Relaxed crystal structures

NaGdSe2 (R-3m), relaxed in r2SCAN+rVV10:
{"group": "R-3m", "cell": {"a": 4.155, "c": 20.585}, "sites": [["Na", "3a", 0, 0, 0], ["Gd", "3b", 0, 0, 0.5], ["Se", "6c", 0, 0, 0.245]]}

Na2GdCl5 (Pnma), relaxed in r2SCAN+rVV10:
{"group": "Pnma", "cell": {"a": 11.879, "b": 8.196, "c": 7.568}, "sites": [["Na", "8d", 0.1753, 0.9994, 0.0299], ["Gd", "4c", 0.0069, 0.25, 0.5855], ["Cl", "8d", 0.4101, 0.046, 0.1651], ["Cl", "4c", 0.181, 0.25, 0.3545], ["Cl", "4c", 0.505, 0.25, 0.5525], ["Cl", "4c", 0.2853, 0.25, 0.8178]]}

NaGdGeO4 (Pnma), relaxed in r2SCAN+rVV10:
{"group": "Pnma", "cell": {"a": 11.49, "b": 6.505, "c": 5.27}, "sites": [["Na", "4a", 0, 0, 0], ["Gd", "4c", 0.278, 0.25, 0.9989], ["Ge", "4c", 0.0945, 0.25, 0.4393], ["O", "4c", 0.1068, 0.25, 0.7661], ["O", "4c", 0.4539, 0.25, 0.1849], ["O", "8d", 0.1701, 0.0435, 0.2881]]}

NaGdTe2 (R-3m), relaxed in r2SCAN+rVV10:
{"group": "R-3m", "cell": {"a": 4.438, "c": 22.241}, "sites": [["Na", "3a", 0, 0, 0], ["Gd", "3b", 0, 0, 0.5], ["Te", "6c", 0, 0, 0.2459]]}

NaSr2GdTe4 (I4/mmm), relaxed in r2SCAN+rVV10:
{"group": "I4/mmm", "cell": {"a": 6.465, "c": 13.173}, "sites": [["Gd", "2a", 0, 0, 0], ["Na", "2b", 0, 0, 0.5], ["Sr", "4d", 0, 0.5, 0.25], ["Te", "4c", 0, 0.5, 0], ["Te", "4e", 0, 0, 0.2344]]}

Na2GdI5 (C2/m), relaxed in r2SCAN+rVV10:
{"group": "I2/m", "cell": {"a": 9.815, "b": 6.275, "c": 10.044, "beta": 88.95}, "sites": [["Gd", "2a", 0, 0, 0], ["Na", "4i", 0.4015, 0, 0.1889], ["I", "2b", 0, 0.5, 0], ["I", "4i", 0.2897, 0, 0.9023], ["I", "4i", 0.0915, 0, 0.2889]]}

NaCa2GdTe4 (I4/mmm), relaxed in r2SCAN+rVV10:
{"group": "I4/mmm", "cell": {"a": 6.294, "c": 12.73}, "sites": [["Gd", "2a", 0, 0, 0], ["Na", "2b", 0, 0, 0.5], ["Ca", "4d", 0, 0.5, 0.25], ["Te", "4c", 0, 0.5, 0], ["Te", "4e", 0, 0, 0.2419]]}

NaPb2GdTe4 (I4/mmm), relaxed in r2SCAN+rVV10:
{"group": "I4/mmm", "cell": {"a": 6.382, "c": 12.932}, "sites": [["Gd", "2a", 0, 0, 0], ["Na", "2b", 0, 0, 0.5], ["Pb", "4d", 0, 0.5, 0.25], ["Te", "4c", 0, 0.5, 0], ["Te", "4e", 0, 0, 0.2399]]}

NaSr2GdTe4 (I-4m2), relaxed in r2SCAN+rVV10:
{"group": "I-4m2", "cell": {"a": 6.493, "c": 12.907}, "sites": [["Gd", "2a", 0, 0, 0], ["Sr", "2b", 0, 0, 0.5], ["Na", "2c", 0, 0.5, 0.25], ["Sr", "2d", 0, 0.5, 0.75], ["Te", "4e", 0, 0, 0.2372], ["Te", "4f", 0, 0.5, 0.0033]]}

Na2LaGdTe4 (Cccm), relaxed in r2SCAN+rVV10:
{"group": "Cccm", "cell": {"a": 12.936, "b": 8.926, "c": 9.03}, "sites": [["La", "4a", 0, 0, 0.25], ["Na", "4b", 0, 0.5, 0.25], ["Gd", "4e", 0.25, 0.25, 0], ["Na", "4f", 0.25, 0.75, 0], ["Te", "8g", 0.2486, 0, 0.25], ["Te", "8l", 0.0118, 0.2526, 0]]}

Na2GdAcTe4 (Cccm), relaxed in r2SCAN+rVV10:
{"group": "Cccm", "cell": {"a": 13.137, "b": 8.98, "c": 9.156}, "sites": [["Ac", "4a", 0, 0, 0.25], ["Na", "4b", 0, 0.5, 0.25], ["Gd", "4e", 0.25, 0.25, 0], ["Na", "4f", 0.25, 0.75, 0], ["Te", "8g", 0.2513, 0, 0.25], ["Te", "8l", 0.015, 0.26, 0]]}

Na2GdBiTe4 (Cccm), relaxed in r2SCAN+rVV10:
{"group": "Cccm", "cell": {"a": 12.762, "b": 8.932, "c": 8.877}, "sites": [["Bi", "4a", 0, 0, 0.25], ["Na", "4b", 0, 0.5, 0.25], ["Gd", "4e", 0.25, 0.25, 0], ["Na", "4f", 0.25, 0.75, 0], ["Te", "8g", 0.2456, 0, 0.25], ["Te", "8l", 0.0073, 0.2469, 0]]}

Na2LaGdTe4 (R-3m), relaxed in r2SCAN+rVV10:
{"group": "R-3m", "cell": {"a": 4.525, "c": 44.479}, "sites": [["Gd", "3a", 0, 0, 0], ["La", "3b", 0, 0, 0.5], ["Na", "6c", 0, 0, 0.2513], ["Te", "6c", 0, 0, 0.1247], ["Te", "6c", 0, 0, 0.3721]]}

Na2LaGdTe4 (P2/m), relaxed in r2SCAN+rVV10:
{"group": "P2/m", "cell": {"a": 7.845, "b": 4.525, "c": 7.858, "beta": 109.41}, "sites": [["Gd", "1a", 0, 0, 0], ["La", "1e", 0.5, 0.5, 0], ["Na", "1f", 0, 0.5, 0.5], ["Na", "1g", 0.5, 0, 0.5], ["Te", "2m", 0.7564, 0, 0.2439], ["Te", "2n", 0.2384, 0.5, 0.2393]]}
